Relaxed structures: R-3m PtCoO2(0001) on Pca21 ZrO2(210)

8 cells of PtCoO2(0001) on 1 of ZrO2(210), with [10-10] along [001]; the film is strained by +4.3% and +1.4% in the plane and −0.9% along its normal. The learned potential PET-MAD placed the film on the substrate, for up to three pairs of terminations. DFT then relaxed up to 6 Å on each side of the interface, with the rest of the substrate held and the rest of the film rigid, and the same atoms of each slab alone.

The interface (16 Co, 96 O, 16 Pt and 32 Zr atoms), relaxed in r2SCAN+rVV10:
160
Lattice="5.0854 0 0 0 11.4182 0 0 0 43.2" pbc="T T F"
O 1.183 0.812 7.041
O 0.908 6.383 7.058
Zr 0.156 10.696 7.712
O 1.365 9.082 7.849
Zr 2.077 5.038 7.875
O 0.933 3.413 8.028
O 3.963 8.962 8.026
O 3.45 3.358 8.122
O 3.495 0.03 8.434
Zr 2.285 1.734 8.476
Zr 0.126 7.461 8.581
O 3.485 6.183 8.769
Zr 2.652 9.583 9.454
O 0.963 10.987 9.53
O 0.988 5.552 9.586
Zr 4.877 3.674 9.726
O 1.147 2.076 10.165
O 1.335 8.084 10.279
O 3.71 1.989 10.38
O 3.888 8.02 10.477
O 3.226 4.455 10.789
Zr 2.62 6.39 10.817
Zr 5.037 0.492 11.123
O 3.323 10.703 11.09
O 0.657 3.892 11.816
Zr 2.471 2.771 11.891
Zr 0.025 8.291 12.158
O 0.736 10.186 12.162
O 1.272 6.563 12.471
O 3.814 6.478 12.634
O 1.272 1.2 12.651
O 3.814 1.115 12.814
O 3.252 8.909 13.097
Zr 2.551 10.823 13.123
O 3.252 3.834 13.427
Zr 0.008 4.964 13.411
Zr 2.551 7.206 14.212
O 0.709 8.336 14.196
Zr 0.008 1.347 14.5
O 0.709 3.261 14.526
O 1.272 11.055 14.809
O 1.272 5.692 14.989
O 3.814 10.97 14.973
O 3.814 5.607 15.152
O 3.252 1.983 15.435
Zr 2.551 3.897 15.461
Zr 0.008 9.456 15.749
O 3.252 8.326 15.765
O 0.709 1.41 16.535
Zr 2.551 0.28 16.55
Zr 0.008 5.839 16.838
O 0.709 7.753 16.864
O 1.272 4.129 17.147
O 3.814 4.044 17.311
O 1.272 10.184 17.327
O 3.814 10.099 17.491
O 3.252 6.475 17.773
Zr 2.551 8.389 17.799
O 3.252 1.4 18.103
Zr 0.008 2.53 18.087
Zr 2.551 4.772 18.889
O 0.709 5.902 18.873
O 0.709 0.827 19.203
Zr 0.008 10.331 19.176
O 1.272 8.621 19.485
O 3.814 8.536 19.649
O 1.272 3.258 19.665
O 3.812 3.146 19.85
O 3.238 10.963 20.078
Zr 2.554 1.43 20.158
Zr 5.074 7 20.431
O 3.26 5.829 20.47
Zr 2.511 9.21 21.196
O 0.681 10.38 21.278
O 0.784 5.366 21.42
Zr 0.094 3.382 21.457
O 1.289 1.671 21.875
O 3.83 1.65 22.041
O 1.219 7.768 22.029
O 3.766 7.584 22.162
Zr 2.475 5.873 22.553
O 3.791 4.251 22.654
O 3.228 10.372 22.665
Zr 5.053 0.141 22.824
O 1.387 3.876 23.171
Zr 2.605 2.335 23.714
Zr 4.931 7.887 23.828
O 0.531 9.785 24.173
O 1.188 6.436 24.307
O 1.313 0.871 24.354
O 3.696 6.062 24.43
O 3.855 0.443 24.555
O 4.305 2.806 24.628
Zr 0.051 4.62 24.555
O 3.135 8.505 24.575
Zr 2.493 10.387 24.649
Pt 1.274 1.171 26.486
Pt 1.544 3.878 26.472
Pt 3.593 5.748 26.522
Pt 1.075 6.797 26.454
Pt 0.728 9.703 26.53
Pt 3.829 0.13 26.596
Pt 3.994 2.812 26.589
Pt 3.364 8.476 26.568
O 1.157 1.312 28.491
O 3.631 5.584 28.51
O 1.066 6.991 28.467
O 3.598 8.452 28.534
O 1.065 9.856 28.505
O 3.67 11.311 28.542
O 3.7 2.759 28.553
O 1.113 4.17 28.601
Co 4.481 7.014 29.449
Co 4.53 1.316 29.473
Co 1.979 2.752 29.48
Co 4.525 4.171 29.491
Co 1.945 5.588 29.474
Co 1.935 8.438 29.454
Co 4.491 9.866 29.473
Co 1.969 11.304 29.452
O 2.843 1.302 30.399
O 0.297 2.736 30.41
O 2.82 4.176 30.413
O 0.27 5.612 30.404
O 2.809 7.03 30.395
O 0.256 8.432 30.392
O 2.798 9.867 30.396
O 0.29 11.295 30.394
Pt 2.815 1.31 32.404
Pt 0.272 2.738 32.404
Pt 2.815 4.165 32.404
Pt 0.272 5.592 32.404
Pt 2.815 7.019 32.404
Pt 0.272 8.447 32.404
Pt 2.815 9.874 32.404
Pt 0.272 11.301 32.404
O 2.813 1.309 34.375
O 0.27 2.736 34.375
O 2.813 4.163 34.375
O 0.27 5.591 34.375
O 2.813 7.018 34.375
O 0.27 8.445 34.375
O 2.813 9.872 34.375
O 0.27 11.3 34.375
Co 1.129 1.311 35.341
Co 3.672 2.738 35.341
Co 1.129 4.165 35.341
Co 3.672 5.593 35.341
Co 1.129 7.02 35.341
Co 3.672 8.447 35.341
Co 1.129 9.874 35.341
Co 3.672 11.302 35.341
O 4.524 1.312 36.182
O 1.981 2.739 36.182
O 4.524 4.167 36.182
O 1.981 5.594 36.182
O 4.524 7.021 36.182
O 1.981 8.448 36.182
O 4.524 9.876 36.182
O 1.981 11.303 36.182

The strained slab of R-3m PtCoO2(0001) alone (16 Co, 32 O and 16 Pt atoms), relaxed in r2SCAN+rVV10:
64
Lattice="5.0854 0 0 0 11.4182 0 0 0 23.04" pbc="T T F"
Pt 1.091 1.315 6.702
Pt 3.634 2.742 6.702
Pt 1.091 4.17 6.702
Pt 3.634 5.597 6.702
Pt 1.091 7.024 6.702
Pt 3.634 8.451 6.702
Pt 1.091 9.879 6.702
Pt 3.634 11.306 6.702
O 1.071 1.315 8.713
O 3.613 2.742 8.714
O 1.071 4.169 8.713
O 3.613 5.596 8.713
O 1.071 7.024 8.714
O 3.613 8.451 8.713
O 1.071 9.878 8.714
O 3.613 11.305 8.714
Co 4.47 1.315 9.646
Co 1.928 2.742 9.646
Co 4.47 4.169 9.646
Co 1.928 5.596 9.646
Co 4.47 7.024 9.646
Co 1.928 8.451 9.646
Co 4.47 9.878 9.646
Co 1.928 11.305 9.646
O 2.786 1.314 10.586
O 0.243 2.742 10.586
O 2.786 4.169 10.586
O 0.243 5.596 10.586
O 2.786 7.024 10.586
O 0.243 8.451 10.586
O 2.786 9.878 10.586
O 0.243 11.305 10.586
Pt 2.784 1.315 12.587
Pt 0.241 2.743 12.587
Pt 2.784 4.17 12.587
Pt 0.241 5.597 12.587
Pt 2.784 7.024 12.587
Pt 0.241 8.452 12.587
Pt 2.784 9.879 12.587
Pt 0.241 11.306 12.587
O 2.782 1.314 14.558
O 0.239 2.741 14.558
O 2.782 4.168 14.558
O 0.239 5.596 14.558
O 2.782 7.023 14.558
O 0.239 8.45 14.558
O 2.782 9.877 14.558
O 0.239 11.305 14.558
Co 1.098 1.316 15.524
Co 3.641 2.743 15.524
Co 1.098 4.171 15.524
Co 3.641 5.598 15.524
Co 1.098 7.025 15.524
Co 3.641 8.452 15.524
Co 1.098 9.88 15.524
Co 3.641 11.307 15.524
O 4.493 1.317 16.365
O 1.95 2.744 16.365
O 4.493 4.172 16.365
O 1.95 5.599 16.365
O 4.493 7.026 16.365
O 1.95 8.453 16.365
O 4.493 9.881 16.365
O 1.95 11.308 16.365
